Relaxed structures: Pm-3m TiTc(110) on Fm-3m Cu(110)

2 cells of TiTc(110) on 3 of Cu(110), with [1-10] along [1-1-2]; the film is strained by +0.1% and +0.1% in the plane and +0.0% along its normal. The learned potential PET-MAD placed the film on the substrate, for up to three pairs of terminations. DFT then relaxed up to 6 Å on each side of the interface, with the rest of the substrate held and the rest of the film rigid, and the same atoms of each slab alone.

The interface (30 Cu, 12 Tc and 12 Ti atoms), relaxed in r2SCAN+rVV10:
54
Lattice="2.5239 3.5694 0 -5.0479 3.5694 0 0 0 38.4" pbc="T T F"
Cu -1.258 1.783 7.274
Cu -3.782 5.352 7.274
Cu -1.258 5.352 7.274
Cu -5.044 3.568 8.409
Cu -2.52 3.568 8.409
Cu 0.004 3.568 8.409
Cu -1.257 1.785 9.706
Cu -3.781 5.354 9.706
Cu -1.257 5.354 9.706
Cu -5.046 3.569 10.941
Cu -2.523 3.569 10.941
Cu 0.001 3.569 10.941
Cu -1.262 1.785 12.179
Cu 1.262 1.785 12.179
Cu -1.262 5.354 12.179
Cu -0.002 0.005 13.432
Cu -2.525 3.569 13.426
Cu 0.001 3.564 13.432
Cu -1.267 1.786 14.698
Cu -3.784 5.352 14.7
Cu -1.264 5.353 14.677
Cu -2.527 3.567 15.92
Cu 0 3.57 15.926
Cu 2.521 3.567 15.925
Cu -1.232 1.788 17.239
Cu 1.23 1.78 17.246
Cu -1.267 5.351 17.184
Cu -2.527 3.56 18.37
Cu -0.018 3.66 18.384
Cu -2.511 7.053 18.381
Tc -1.269 5.33 20.154
Ti -1.32 2.54 20.415
Ti -3.737 4.529 20.433
Tc 1.258 3.533 20.498
Tc -0.007 1.751 22.547
Tc -2.528 3.536 22.488
Ti -0.033 4.42 22.551
Ti -2.501 6.222 22.558
Ti -1.277 2.643 24.709
Tc 1.256 3.536 24.715
Ti -3.781 4.428 24.711
Tc -1.267 5.32 24.693
Tc -0.004 1.75 26.866
Tc -2.528 3.535 26.866
Ti -0.007 4.428 26.862
Ti -2.531 6.213 26.862
Ti -1.263 2.643 29.021
Tc 1.262 3.535 29.039
Ti -3.787 4.428 29.021
Tc -1.262 5.32 29.039
Ti 0.003 4.425 31.105
Ti -2.521 6.21 31.105
Tc 0.004 1.752 31.169
Tc -2.52 3.536 31.169

The strained slab of Pm-3m TiTc(110) alone (12 Tc and 12 Ti atoms), relaxed in r2SCAN+rVV10:
24
Lattice="2.5239 3.5694 0 -5.0479 3.5694 0 0 0 24" pbc="T T F"
Tc 1.256 3.531 6.592
Tc -1.268 5.316 6.587
Ti -1.27 2.636 6.674
Ti -3.791 4.422 6.674
Tc -0.007 1.746 8.745
Tc -2.531 3.53 8.744
Ti -0.007 4.422 8.759
Ti -2.53 6.207 8.759
Ti -1.27 2.638 10.943
Tc 1.253 3.53 10.92
Ti -3.794 4.422 10.943
Tc -1.271 5.315 10.92
Tc -0.009 1.745 13.091
Tc -2.532 3.53 13.091
Ti -0.011 4.423 13.086
Ti -2.535 6.208 13.086
Ti -1.267 2.638 15.246
Ti -3.791 4.423 15.246
Tc 1.258 3.53 15.264
Tc -1.266 5.315 15.264
Ti -0.001 4.42 17.33
Ti -2.526 6.205 17.33
Tc 0 1.746 17.394
Tc -2.524 3.531 17.394
